Relaxed structures: C2/c Li3TaO4(001) on F-43m CdS(100)

1 cell of Li3TaO4(001) on 2 of CdS(100), with [110] along [001]; the film is strained by −1.7% and −2.0% in the plane and +1.9% along its normal. The learned potential PET-MAD placed the film on the substrate, for up to three pairs of terminations. DFT then relaxed up to 6 Å on each side of the interface, with the rest of the substrate held and the rest of the film rigid, and the same atoms of each slab alone.

The strained slab of C2/c Li3TaO4(001) alone (30 Li, 40 O and 10 Ta atoms), relaxed in r2SCAN+rVV10:
80
Lattice="4.1451 4.1451 0 -4.1451 4.1451 0 0 0 33.6" pbc="T T F"
O 0.015 3.555 6.775
O 4.097 4.16 6.835
Li -1.887 3.938 7.011
Li 2.03 4.007 6.983
Li -0.15 6.354 7.249
Ta 0.211 1.8 7.402
O -2.064 5.952 7.374
O 2.129 5.987 7.485
O -0.05 1.862 9.312
Li -1.908 5.898 9.436
O 0.042 6.053 9.389
Ta 1.904 6.136 9.396
O -2.073 3.861 9.523
Li -0.1 4.015 9.531
O 2.08 4.05 9.603
Li 0.004 8.116 9.672
O 2.088 5.922 11.428
Li -0.029 1.888 11.52
O -2.08 6.102 11.521
Ta 1.931 3.828 11.571
O 0.056 3.942 11.605
Li -1.949 4.065 11.555
Li -0.067 5.968 11.672
O -0.088 8.086 11.69
O 2.171 3.985 13.549
O -2.139 3.959 13.62
Li 2.14 6.102 13.582
O 0.023 1.828 13.716
Li -0.153 3.827 13.672
Ta -4.009 4.104 13.662
Li -2.057 6.045 13.765
O -0.015 6.133 13.786
O -0.006 8.007 15.643
O -0.005 4.03 15.713
Li 2.083 3.952 15.664
Li -0.15 2.041 15.757
Li -2.005 3.905 15.844
Ta 0.141 5.901 15.767
O 2.011 6.009 15.808
O -1.98 6.024 15.882
O -0.093 6.05 17.742
O 0.061 1.925 17.82
Li -0.072 8.177 17.777
Ta 1.931 2.031 17.857
O 2.079 3.901 17.911
Li 2.219 5.899 17.866
Li -0.01 3.983 17.96
O -2.071 4.068 17.98
O -2.058 5.941 19.837
Li -0.021 6.035 19.859
O 2.044 6.104 19.908
Li -0.067 1.835 20.04
Ta -2.213 3.829 19.961
Li 2.223 4.114 19.951
O 0.063 8.119 20.007
O -0.099 3.946 20.077
O -1.986 3.988 21.931
O 2.015 3.991 22.012
Li -2.001 6.114 21.952
Ta 0.139 4.104 22.052
O 0 5.976 22.102
Li 2.102 6.041 22.096
Li -0.132 8.007 22.066
O -0.016 2.012 22.183
Li -2.086 3.958 23.946
O -0.01 3.882 24.015
Li 2.171 3.915 24.104
O -0.002 8.215 24.096
Ta 0.168 1.798 24.217
O -2.114 6.022 24.229
Li -0.178 6.182 24.18
O 2.122 6.074 24.302
O -0.053 1.942 26.128
O -0.019 6.117 26.241
Ta 1.85 6.132 26.21
Li -1.925 5.723 26.356
Li 0.038 3.924 26.597
Li 3.953 3.995 26.577
O -2.026 3.771 26.781
O 2.055 4.369 26.823

The interface (16 Cd, 30 Li, 40 O, 16 S and 10 Ta atoms), relaxed in r2SCAN+rVV10:
112
Lattice="4.1451 4.1451 0 -4.1451 4.1451 0 0 0 56" pbc="T T F"
Cd 0.002 8.282 6.534
S -1.817 4.143 6.735
S 1.823 4.144 6.738
Cd -2.072 2.071 8.228
Cd -2.072 6.214 8.226
S 0.001 2.061 9.711
S 0 6.23 9.71
Cd 0 0 11.16
Cd 0 4.145 11.16
S -2.072 4.145 12.626
S 2.072 4.145 12.626
Cd -2.072 2.072 14.091
Cd 2.073 2.073 14.091
S 0 2.072 15.557
S 0 6.218 15.557
Cd 0 0 17.023
Cd 0 4.145 17.023
S -2.072 4.145 18.488
S 2.072 4.145 18.488
Cd -2.072 2.072 19.953
Cd 2.072 2.072 19.953
S 0 2.072 21.419
S 0 6.218 21.419
Cd 0 0 22.884
Cd 0 4.145 22.884
S -2.059 4.134 24.338
S 2.057 4.135 24.337
Cd -2.063 6.204 25.803
Cd 2.029 6.202 25.802
S -0.014 6.516 27.245
S -0.014 1.806 27.292
Cd -0.028 4.193 27.732
O 0.031 3.829 29.907
Li -0.079 6.248 29.996
O 0.025 8.235 30.047
Ta 0.174 1.818 30.075
Li 2.157 3.912 30.128
O -2.104 6.034 30.079
Li -1.987 4.003 30.22
O 2.192 6.067 30.201
O -0.031 1.919 32.012
Li 0.021 3.975 32.048
Ta 1.948 5.928 32.143
O 0.089 6.049 32.111
O 2.094 4.054 32.199
Li -1.903 6.194 32.16
Li -0.021 8.083 32.189
O -2.041 3.888 32.277
O -2 2.009 34.128
Li 0.107 1.973 34.187
Li 1.994 3.843 34.249
O -2.016 5.987 34.205
O -0.016 3.994 34.305
Ta -1.883 4.117 34.256
Li 0.052 6.074 34.337
O 0.146 8.118 34.378
O -2.125 3.975 36.233
Li 0.199 3.831 36.346
O 2.189 3.976 36.303
Li 2.111 6.063 36.254
O 0.022 1.847 36.397
Ta 4.06 4.122 36.356
Li -2.082 6.12 36.433
O 0.038 6.146 36.472
O 0.064 8.033 38.332
Li -1.955 3.909 38.367
O 0.084 4.042 38.41
Ta 0.19 5.912 38.447
Li -0.088 2.055 38.456
Li 2.141 3.971 38.549
O 2.06 6.06 38.501
O -1.919 6.054 38.57
O -0.045 6.068 40.427
Li 0.049 8.105 40.449
O 0.117 1.88 40.498
Li -1.872 2.059 40.54
Li -0.006 3.914 40.63
O -2.013 4.044 40.597
Ta -2.158 5.913 40.551
O 2.104 3.881 40.666
O -1.998 6.152 42.528
Ta 2.265 4.117 42.642
O 2.121 5.987 42.599
Li 0.118 6.121 42.562
Li 0.061 1.924 42.744
Li -2.156 3.828 42.651
O -0.01 8.149 42.695
O 0.149 3.965 42.766
O 2.034 3.973 44.617
Li -2.039 6.063 44.644
O -1.963 3.996 44.697
Ta -0.087 4.113 44.742
O 0.04 5.987 44.791
Li 2.066 6.126 44.777
Li 0.185 8.011 44.758
O 0.03 2.018 44.876
Li 2.249 3.938 46.625
O 0.054 3.899 46.704
Li -2.027 3.969 46.792
O -4.056 4.083 46.798
Ta 0.23 1.815 46.909
O -2.056 6.091 46.915
Li -0.115 6.184 46.87
O 2.182 6.036 46.991
O 0.004 1.972 48.818
O 0.031 5.965 48.926
Ta 1.899 5.984 48.901
Li 2.271 2.282 49.044
Li -0.183 3.977 49.245
Li -4.039 4.073 49.305
O -2.075 3.605 49.517
O 2.228 4.22 49.485

The strained slab of C2/c Li3TaO4(001) alone (30 Li, 40 O and 10 Ta atoms), relaxed in r2SCAN+rVV10:
80
Lattice="4.1451 4.1451 0 -4.1451 4.1451 0 0 0 33.6" pbc="T T F"
O -0.066 0.08 6.805
O 0.096 3.599 6.766
Li -1.79 3.978 7.015
Li 2.057 4.081 6.951
Li -0.1 6.43 7.247
Ta 0.263 1.84 7.394
O -2.016 5.957 7.372
O 2.163 6.116 7.479
O -0.014 1.892 9.304
Ta 1.936 5.957 9.386
O 0.078 6.086 9.385
Li -1.872 6.176 9.429
Li 0.052 3.961 9.521
O 2.077 4.08 9.507
O -2.035 3.894 9.6
Li -0.079 8.084 9.69
O -2.009 2.014 11.422
Li 0.097 1.972 11.527
O -2.021 5.982 11.52
Li 1.987 3.861 11.554
O -0.015 3.993 11.606
Ta -1.89 4.107 11.565
Li 0.064 6.058 11.664
O 0.131 8.118 11.687
O -2.135 3.971 13.546
O 2.178 3.972 13.615
Li 2.1 6.059 13.567
O 0.012 1.843 13.71
Li 0.189 3.827 13.659
Ta 4.049 4.118 13.669
Li -2.092 6.116 13.746
O 0.027 6.142 13.785
O 0.053 8.029 15.644
Li -1.965 3.905 15.68
O 0.073 4.038 15.722
Li -0.099 2.051 15.768
Ta 0.179 5.908 15.759
O 2.049 6.056 15.813
Li 2.131 3.967 15.862
O -1.93 6.05 15.882
O -0.056 6.064 17.739
O 0.106 1.876 17.81
Li 0.038 8.101 17.761
Li -1.883 2.055 17.853
Li -0.017 3.91 17.942
O -2.023 4.04 17.909
Ta -2.169 5.909 17.863
O 2.094 3.877 17.979
O -2.009 6.148 19.84
O 2.111 5.983 19.912
Li 0.108 6.117 19.874
Li -2.167 3.824 19.964
Ta 2.255 4.113 19.954
O -0.021 8.145 20.007
Li 0.051 1.919 20.057
O 0.139 3.961 20.078
O 2.023 3.969 21.93
O -1.974 3.992 22.009
Li -2.05 6.059 21.956
Ta -0.098 4.109 22.055
O 0.03 5.983 22.103
Li 2.055 6.122 22.09
Li 0.174 8.007 22.071
O 0.019 2.014 22.189
Li 2.238 3.934 23.937
O 0.044 3.894 24.016
Li -2.038 3.965 24.105
O -4.066 4.079 24.111
Ta 0.219 1.811 24.222
O -2.067 6.087 24.227
Li -0.126 6.18 24.183
O 2.172 6.032 24.304
O -0.007 1.968 26.13
O 0.021 5.96 26.239
Ta 1.888 5.98 26.213
Li 2.26 2.278 26.356
Li -0.194 3.973 26.557
Li -4.049 4.069 26.618
O -2.085 3.601 26.83
O 2.217 4.216 26.797

The interface (16 Cd, 30 Li, 40 O, 16 S and 10 Ta atoms), relaxed in r2SCAN+rVV10:
112
Lattice="4.1451 4.1451 0 -4.1451 4.1451 0 0 0 60.48" pbc="T T F"
S 1.972 4.136 7.436
Cd 2.097 2.537 9.195
Cd 2.101 5.748 9.183
S 0.008 2.068 10.598
S 0.016 6.221 10.594
Cd -4.126 4.144 12.071
Cd -0.021 4.146 12.066
S -2.072 4.145 13.524
S 2.072 4.145 13.524
Cd -2.072 2.072 14.99
Cd 2.073 2.073 14.99
S 0 2.072 16.455
S 0 6.218 16.455
Cd 0 0 17.921
Cd 0 4.145 17.921
S -2.072 4.145 19.386
S 2.072 4.145 19.386
Cd -2.072 2.072 20.852
Cd 2.072 2.072 20.852
S 0 2.072 22.317
S 0 6.218 22.317
Cd 0 0 23.783
Cd 0 4.145 23.783
S -2.072 4.145 25.248
S 2.072 4.145 25.248
Cd 2.075 2.075 26.683
Cd 2.074 6.198 26.746
S 0.039 2.169 28.185
S -0.034 6.331 28.185
Cd -0.38 4.36 29.624
Cd -3.759 4.364 29.662
S -2.055 3.331 30.99
O -4.012 4.029 33.309
O -0.172 4.045 33.368
Li 2.098 3.916 33.528
O -2.093 6.058 33.499
Li -0.051 6.156 33.531
Li 0.007 2.02 33.585
Ta -2.098 4.185 33.557
O 2.082 6.169 33.701
O -2.105 3.979 35.49
Li -0.029 4.019 35.537
O 2.048 4.085 35.587
Ta 1.928 5.947 35.626
Li -1.947 6.243 35.646
O 0.054 6.104 35.679
Li -0.059 8.127 35.683
O -0.111 1.955 35.762
O -1.989 2.001 37.617
Ta 0.118 2.117 37.74
Li -2.025 4.107 37.689
Li -0.154 5.998 37.735
O -2.157 6.13 37.692
O -0.005 3.985 37.787
Li 2.073 4.053 37.835
O 4.119 4.146 37.865
O -0.023 1.876 39.72
Li 2.066 6.112 39.741
Li -0.167 4.2 39.834
O -0.022 6.19 39.79
Ta 0.124 8.061 39.843
O -2.151 4.024 39.884
Li -2.022 6.064 39.92
O 2.148 4.039 39.959
O 4.035 4.065 41.819
Li -0.089 2.046 41.854
Li -1.943 3.913 41.943
O 0.044 4.085 41.897
Ta 1.914 4.191 41.934
Li -0.027 6.142 42.037
O 2.062 6.061 41.988
O 2.057 2.082 42.057
O 2.071 3.956 43.914
Li -0.038 8.195 43.936
Li -1.939 2.129 44.027
O -2.118 4.118 43.985
Ta -2.23 5.988 44.038
O 0.046 1.988 44.084
Li -0.084 3.995 44.117
O -0.116 6.106 44.153
Li 2.123 4.119 46.049
O -1.991 6.148 46.015
Li -0.17 1.845 46.138
O 1.99 6.122 46.086
Ta 0.119 6.266 46.129
Li -2.074 4.062 46.231
O 0.006 8.136 46.182
O -0.033 4.15 46.253
O -0.025 6.035 48.105
Li -2.08 6.107 48.131
O -0.002 2.038 48.184
Ta 0.115 3.914 48.229
Li 4.013 4.186 48.245
O 1.989 4.042 48.278
Li 2.128 6.067 48.264
O -1.979 4.031 48.364
Li -0.059 6.25 50.112
O -0.099 4.055 50.191
Li -0.029 1.974 50.279
O -4.06 4.09 50.286
Li 2.187 3.885 50.357
Ta -2.183 4.231 50.396
O -2.052 6.09 50.402
O 2.038 6.183 50.478
O -2.026 4.005 52.305
O 1.967 4.032 52.413
Ta 1.986 5.9 52.388
Li -1.716 6.272 52.531
Li -0.021 3.818 52.732
Li -4.07 4.107 52.792
O -0.393 1.926 53.005
O 0.222 6.229 52.972
